Relaxed surfaces of Cu6InO8 (Fm-3m)

Miller indices refer to the conventional cell with roughly a = 9.1 Å. A slab's termination, or an adsorbate's site, needn't be the most stable one. Unless it was free, the lattice is the bulk crystal's, which may come from another functional.

A (111) slab with H added as an adsorbate (Cu12HIn2O16, net moment 1 μB), relaxed in r2SCAN with the first 15 atoms held:
31
Lattice="6.4576 0 0 -3.2288 5.5924 0 0 0 23.4279" pbc="T T F"
O 3.229 1.864 5.789
Cu 3.229 0.062 6.316
Cu 1.668 2.765 6.316
Cu 4.79 2.765 6.316
O 0 3.728 6.422
O 3.229 0.276 8.237
O 1.853 2.658 8.237
O 4.604 2.658 8.237
Cu 1.614 0.932 8.977
Cu 4.843 0.932 8.977
In 0 3.728 8.977
Cu 3.229 3.728 8.977
O 0 1.588 9.718
O -1.853 4.798 9.718
O 1.853 4.798 9.718
O -0.005 3.725 11.209
Cu 0.003 1.868 11.638
Cu -1.61 4.661 11.638
Cu 1.614 4.66 11.606
O 0.004 0.002 12.035
O 1.36 4.513 13.483
O 0.019 2.135 13.562
O -1.37 4.541 13.562
In 3.172 5.559 14.245
Cu 3.271 0.003 14.281
Cu -1.613 2.797 14.286
Cu 1.639 2.83 14.281
O 4.656 1.067 14.978
O 3.252 3.498 14.978
O 1.857 1.071 15.138
H 2.237 1.291 15.999

A (111) slab with CH3 added as an adsorbate (CCu12H3In2O16, net moment 1 μB), relaxed in r2SCAN with the first 15 atoms held:
34
Lattice="6.4576 0 0 -3.2288 5.5924 0 0 0 23.4279" pbc="T T F"
O 3.229 1.864 5.789
Cu 3.229 0.062 6.316
Cu 1.668 2.765 6.316
Cu 4.79 2.765 6.316
O 0 3.728 6.422
O 3.229 0.276 8.237
O 1.853 2.658 8.237
O 4.604 2.658 8.237
Cu 1.614 0.932 8.977
Cu 4.843 0.932 8.977
In 0 3.728 8.977
Cu 3.229 3.728 8.977
O 0 1.588 9.718
O -1.853 4.798 9.718
O 1.853 4.798 9.718
O -0.004 3.725 11.208
Cu 0.001 1.869 11.636
Cu -1.609 4.66 11.637
Cu 1.611 4.66 11.61
O 0.003 0.002 12.031
O 1.355 4.516 13.491
O 0.011 2.141 13.558
O -1.366 4.537 13.56
In 3.168 5.559 14.232
Cu 3.257 0.005 14.302
Cu 1.631 2.82 14.299
Cu 4.84 2.797 14.28
O 4.649 1.073 14.975
O 3.254 3.496 14.975
O 1.791 1.033 15.18
C 1.976 1.158 16.601
H 2.904 1.691 16.799
H 2.012 0.163 17.05
H 1.132 1.706 17.027
